Relaxed crystal structures

MnBe (Pm-3m), relaxed in r2SCAN:
{"group": "Pm-3m", "cell": {"a": 2.726}, "sites": [["Mn", "1a", 0, 0, 0], ["Be", "1b", 0.5, 0.5, 0.5]]}

RuBe (Pm-3m), relaxed in PBEsol:
{"group": "Pm-3m", "cell": {"a": 2.759}, "sites": [["Ru", "1a", 0, 0, 0], ["Be", "1b", 0.5, 0.5, 0.5]]}

TcSi (Pm-3m), relaxed in r2SCAN:
{"group": "Pm-3m", "cell": {"a": 2.947}, "sites": [["Tc", "1a", 0, 0, 0], ["Si", "1b", 0.5, 0.5, 0.5]]}
